Relaxed crystal structures

RhTe6I3 (R-3c), relaxed in r2SCAN+rVV10:
{"group": "R-3c", "cell": {"a": 15.436, "c": 9.989}, "sites": [["Rh", "6a", 0, 0, 0.25], ["Te", "36f", 0.0679, 0.1635, 0.095], ["I", "18e", 0.7319, 0, 0.25]]}

LaAc3Te6 (R-3c), relaxed in r2SCAN+rVV10:
{"group": "R-3c", "cell": {"a": 12.857, "c": 15.388}, "sites": [["La", "6a", 0, 0, 0.25], ["Te", "36f", 0.1985, 0.0293, 0.113], ["Ac", "18e", 0.3861, 0, 0.25]]}

Ac3BiTe6 (R-3c), relaxed in r2SCAN+rVV10:
{"group": "R-3c", "cell": {"a": 12.777, "c": 15.409}, "sites": [["Bi", "6a", 0, 0, 0.25], ["Te", "36f", 0.1984, 0.0278, 0.1161], ["Ac", "18e", 0.3902, 0, 0.25]]}

IrTe6I3 (R-3c), relaxed in r2SCAN+rVV10:
{"group": "R-3c", "cell": {"a": 15.448, "c": 10}, "sites": [["Ir", "6a", 0, 0, 0.25], ["Te", "36f", 0.0684, 0.1632, 0.0959], ["I", "18e", 0.7309, 0, 0.25]]}
